Relaxed crystal structures

GaP3N6 (P6/mmm), relaxed in r2SCAN+rVV10:
{"group": "P6/mmm", "cell": {"a": 9.762, "c": 2.739}, "sites": [["Ga", "2c", "1/3", "2/3", 0], ["P", "6k", 0.3753, 0, 0.5], ["N", "6j", 0.2936, 0, 0], ["N", "6m", 0.4275, 0.855, 0.5]]}

GaP3N6 (P-1), relaxed in r2SCAN+rVV10:
{"group": "P-1", "cell": {"a": 8.058, "b": 8.116, "c": 8.121, "alpha": 108.51, "beta": 108.48, "gamma": 107.3}, "sites": [["Ga", "2i", 0.9424, 0.5469, 0.7697], ["Ga", "2i", 0.7697, 0.9467, 0.539], ["P", "2i", 0.6112, 0.2184, 0.4173], ["P", "2i", 0.4223, 0.614, 0.202], ["P", "2i", 0.2179, 0.4337, 0.6217], ["P", "2i", 0.2838, 0.8684, 0.0999], ["P", "2i", 0.1138, 0.2835, 0.877], ["P", "2i", 0.8613, 0.0997, 0.2678], ["N", "2i", 0.9444, 0.6843, 0.6152], ["N", "2i", 0.6194, 0.9424, 0.6805], ["N", "2i", 0.6803, 0.6126, 0.9408], ["N", "2i", 0.0926, 0.404, 0.7446], ["N", "2i", 0.7439, 0.0965, 0.4024], ["N", "2i", 0.4073, 0.7501, 0.102], ["N", "2i", 0.0529, 0.7223, 0.0443], ["N", "2i", 0.0438, 0.0562, 0.7202], ["N", "2i", 0.7337, 0.0546, 0.0569], ["N", "2i", 0.6807, 0.3537, 0.6473], ["N", "2i", 0.6532, 0.6859, 0.3487], ["N", "2i", 0.3417, 0.6507, 0.6841]]}

GaP3N6 (Fdd2), relaxed in r2SCAN+rVV10:
{"group": "Fdd2", "cell": {"a": 6.288, "b": 18.806, "c": 7.291}, "sites": [["Ga", "8a", 0, 0, 0.5], ["P", "8a", 0, 0, 0.0466], ["P", "16b", 0.7392, 0.0852, 0.2733], ["N", "16b", 0.9527, 0.0689, 0.1671], ["N", "16b", 0.2084, 0.0177, 0.9141], ["N", "16b", 0.5268, 0.09, 0.1404]]}

GaP3N6 (Pna21), relaxed in r2SCAN+rVV10:
{"group": "Pna2_1", "cell": {"a": 4.912, "b": 18.79, "c": 4.785}, "sites": [["Ga", "4a", 0.0807, 0.8746, 0.99], ["P", "4a", 0.072, 0.0403, -0.0078], ["P", "4a", 0.055, 0.3739, -0.0232], ["P", "4a", 0.0658, 0.7104, -0.0077], ["N", "4a", 0.0136, 0.0347, 0.3323], ["N", "4a", 0.0724, 0.3549, 0.3161], ["N", "4a", 0.0189, 0.6964, 0.3128], ["N", "4a", 0.1048, 0.2147, 0.408], ["N", "4a", 0.1252, 0.5577, 0.4187], ["N", "4a", 0.1273, 0.8951, 0.3792]]}

GaP3N6 (P212121), relaxed in r2SCAN+rVV10:
{"group": "P2_12_12_1", "cell": {"a": 4.913, "b": 18.714, "c": 4.771}, "sites": [["Ga", "4a", 0.3291, 0.8741, 0.0896], ["P", "4a", 0.1784, 0.9593, 0.5906], ["P", "4a", 0.6954, 0.8731, 0.5747], ["P", "4a", 0.8136, 0.788, 0.0891], ["N", "4a", 0.2357, 0.9653, 0.9311], ["N", "4a", 0.6739, 0.8543, 0.9148], ["N", "4a", 0.7723, 0.8023, 0.4109], ["N", "4a", 0.1433, 0.7856, 0.0061], ["N", "4a", 0.876, 0.9416, 0.5159], ["N", "4a", 0.3775, 0.8943, 0.4778]]}

GaP3N6 (P21/c), relaxed in r2SCAN+rVV10:
{"group": "P2_1/c", "cell": {"a": 5.255, "b": 4.803, "c": 18.949, "beta": 106.23}, "sites": [["Ga", "4e", 0.4909, 0.1007, 0.1242], ["P", "4e", 0.4054, 0.6002, 0.2056], ["P", "4e", 0.827, 0.5812, 0.1182], ["P", "4e", 0.8777, 0.0986, 0.0385], ["N", "4e", 0.4709, 0.9365, 0.2152], ["N", "4e", 0.767, 0.9136, 0.0963], ["N", "4e", 0.7928, 0.4078, 0.0443], ["N", "4e", 0.1918, 0.0183, 0.0474], ["N", "4e", 0.102, 0.5305, 0.1779], ["N", "4e", 0.5698, 0.4816, 0.1487]]}

GaP3N6 (P-1), relaxed in r2SCAN+rVV10:
{"group": "P-1", "cell": {"a": 5.249, "b": 4.926, "c": 9.784, "alpha": 74.95, "beta": 105.66, "gamma": 88.33}, "sites": [["Ga", "2i", 0.4951, 0.9831, 0.2478], ["P", "2i", 0.3929, 0.4061, 0.4019], ["P", "2i", 0.8209, 0.4531, 0.2344], ["P", "2i", 0.8755, 0.0498, 0.0778], ["N", "2i", 0.4548, 0.7264, 0.4179], ["N", "2i", 0.7646, 0.8044, 0.19], ["N", "2i", 0.7849, 0.3466, 0.09], ["N", "2i", 0.1938, 0.9719, 0.095], ["N", "2i", 0.0992, 0.3358, 0.3561], ["N", "2i", 0.5666, 0.3272, 0.2966]]}

GaP3N6 (P21/c), relaxed in r2SCAN+rVV10:
{"group": "P2_1/c", "cell": {"a": 6.165, "b": 4.772, "c": 14.838, "beta": 97.81}, "sites": [["Ga", "4e", 0.0667, 0.3092, 0.1041], ["P", "4e", 0.1252, 0.8167, 0.2287], ["P", "4e", 0.3175, 0.8138, 0.0636], ["P", "4e", 0.5742, 0.3329, 0.1117], ["N", "4e", 0.0685, 0.1563, 0.2254], ["N", "4e", 0.114, 0.7123, 0.1206], ["N", "4e", 0.3405, 0.1542, 0.0786], ["N", "4e", 0.5361, 0.6582, 0.0954], ["N", "4e", 0.2279, 0.7541, 0.9547], ["N", "4e", 0.3518, 0.7514, 0.286]]}

GaP3N6 (P21), relaxed in r2SCAN+rVV10:
{"group": "P2_1", "cell": {"a": 6.171, "b": 4.766, "c": 7.424, "beta": 98.03}, "sites": [["Ga", "2a", 0.063, 0.315, 0.2077], ["P", "2a", 0.124, 0.8197, 0.4562], ["P", "2a", 0.3179, 0.8175, 0.1293], ["P", "2a", 0.5724, 0.3341, 0.2269], ["N", "2a", 0.0683, 0.1599, 0.4509], ["N", "2a", 0.1116, 0.7173, 0.2395], ["N", "2a", 0.3379, 0.1584, 0.1608], ["N", "2a", 0.5351, 0.661, 0.1966], ["N", "2a", 0.2329, 0.7482, 0.9104], ["N", "2a", 0.3507, 0.7491, 0.5697]]}

GaP3N6 (P21/c), relaxed in r2SCAN+rVV10:
{"group": "P2_1/c", "cell": {"a": 5.236, "b": 18.116, "c": 4.807, "beta": 89.46}, "sites": [["Ga", "4e", 0.3641, 0.1253, 0.1056], ["P", "4e", 0.1907, 0.2054, 0.6038], ["P", "4e", 0.7034, 0.1182, 0.5829], ["P", "4e", 0.8383, 0.0386, 0.1], ["N", "4e", 0.2482, 0.2157, 0.9375], ["N", "4e", 0.6705, 0.0973, 0.9171], ["N", "4e", 0.7476, 0.0441, 0.41], ["N", "4e", 0.145, 0.0475, 0.019], ["N", "4e", 0.9148, 0.1796, 0.5241], ["N", "4e", 0.4115, 0.1466, 0.4899]]}

GaP3N6 (P1), relaxed in r2SCAN+rVV10:
{"group": "P1", "cell": {"a": 8.119, "b": 8.074, "c": 8.118, "alpha": 107.7, "beta": 108.57, "gamma": 107.94}, "sites": [["Ga", "1a", 0.944, 0.543, 0.77], ["Ga", "1a", 0.7602, 0.9503, 0.5373], ["Ga", "1a", 0.2215, 0.0628, 0.45], ["Ga", "1a", 0.4603, 0.2345, 0.0437], ["P", "1a", 0.611, 0.2166, 0.4163], ["P", "1a", 0.4123, 0.6217, 0.2092], ["P", "1a", 0.2114, 0.4398, 0.6073], ["P", "1a", 0.3793, 0.7819, 0.5683], ["P", "1a", 0.5748, 0.401, 0.7848], ["P", "1a", 0.7906, 0.5833, 0.3728], ["P", "1a", 0.2791, 0.8678, 0.0967], ["P", "1a", 0.0978, 0.2836, 0.8636], ["P", "1a", 0.8707, 0.1193, 0.2666], ["P", "1a", 0.7281, 0.142, 0.8973], ["P", "1a", 0.8845, 0.7227, 0.118], ["P", "1a", 0.1305, 0.8986, 0.714], ["N", "1a", 0.9438, 0.6829, 0.6106], ["N", "1a", 0.613, 0.9518, 0.6781], ["N", "1a", 0.6824, 0.6236, 0.9288], ["N", "1a", 0.0581, 0.3218, 0.3846], ["N", "1a", 0.3783, 0.0624, 0.3112], ["N", "1a", 0.3154, 0.3839, 0.0493], ["N", "1a", 0.0967, 0.4118, 0.7414], ["N", "1a", 0.7424, 0.1025, 0.3974], ["N", "1a", 0.3959, 0.7455, 0.0886], ["N", "1a", 0.8997, 0.6072, 0.2471], ["N", "1a", 0.2533, 0.9134, 0.5904], ["N", "1a", 0.5903, 0.2593, 0.8911], ["N", "1a", 0.0485, 0.7362, 0.0316], ["N", "1a", 0.039, 0.0557, 0.7113], ["N", "1a", 0.7245, 0.0728, 0.0584], ["N", "1a", 0.9307, 0.2802, 0.9214], ["N", "1a", 0.9538, 0.9529, 0.2652], ["N", "1a", 0.2734, 0.9667, 0.9419], ["N", "1a", 0.678, 0.3567, 0.6402], ["N", "1a", 0.6453, 0.6876, 0.3494], ["N", "1a", 0.3379, 0.6621, 0.6837], ["N", "1a", 0.3171, 0.6626, 0.3483], ["N", "1a", 0.3465, 0.3234, 0.6446], ["N", "1a", 0.6462, 0.3552, 0.3081]]}

GaP3N6 (P43212), relaxed in r2SCAN+rVV10:
{"group": "P4_32_12", "cell": {"a": 4.764, "c": 18.692}, "sites": [["Ga", "4a", 0.601, 0.601, 0], ["P", "4a", 0.1878, 0.1878, 0], ["P", "8b", 0.1455, 0.6816, 0.0859], ["N", "8b", 0.2775, 0.3784, 0.0679], ["N", "8b", 0.2562, 0.8584, 0.0165], ["N", "8b", 0.8028, 0.7106, 0.0904]]}

GaP3N6 (Pna21), relaxed in r2SCAN+rVV10:
{"group": "Pna2_1", "cell": {"a": 14.523, "b": 6.262, "c": 4.735}, "sites": [["Ga", "4a", 0.6789, 0.6114, 0.995], ["P", "4a", 0.0145, 0.1291, -0.01], ["P", "4a", 0.3597, 0.1244, -0.008], ["P", "4a", 0.6902, 0.1175, 0.0011], ["N", "4a", -0.0019, 0.09, 0.3203], ["N", "4a", 0.3405, 0.1016, 0.3357], ["N", "4a", 0.6945, 0.0747, 0.3425], ["N", "4a", 0.04, 0.6606, 0.3861], ["N", "4a", 0.3714, 0.673, 0.4318], ["N", "4a", 0.7026, 0.6605, 0.399]]}

GaP3N6 (P21/c), relaxed in r2SCAN+rVV10:
{"group": "P2_1/c", "cell": {"a": 5.998, "b": 4.764, "c": 15.696, "beta": 109}, "sites": [["Ga", "4e", 0.5636, 0.3253, 0.1116], ["P", "4e", 0.6193, 0.8356, 0.2301], ["P", "4e", 0.2628, 0.8252, 0.0588], ["P", "4e", 0.0582, 0.3375, 0.108], ["N", "4e", 0.5735, 0.179, 0.2282], ["N", "4e", 0.5423, 0.7338, 0.1216], ["N", "4e", 0.244, 0.1648, 0.0656], ["N", "4e", 0.0823, 0.6624, 0.0922], ["N", "4e", 0.2215, 0.7532, 0.9501], ["N", "4e", 0.1167, 0.2594, 0.2125]]}

GaP3N6 (C2/c), relaxed in r2SCAN+rVV10:
{"group": "C2/c", "cell": {"a": 12.875, "b": 7.742, "c": 9.521, "beta": 116.86}, "sites": [["Ga", "8f", 0.1764, 0.08, 0.0621], ["P", "8f", 0.0251, 0.2523, 0.4067], ["P", "8f", 0.1143, 0.2138, 0.7333], ["P", "8f", 0.1615, 0.4719, 0.0958], ["N", "4e", 0, 0.1522, 0.25], ["N", "4e", 0, 0.7685, 0.25], ["N", "8f", 0.0952, 0.4278, 0.4363], ["N", "8f", 0.0958, 0.1243, 0.565], ["N", "8f", 0.1023, 0.2843, 0.0935], ["N", "8f", 0.1811, 0.4021, 0.7455], ["N", "8f", 0.2074, 0.0939, 0.8813]]}
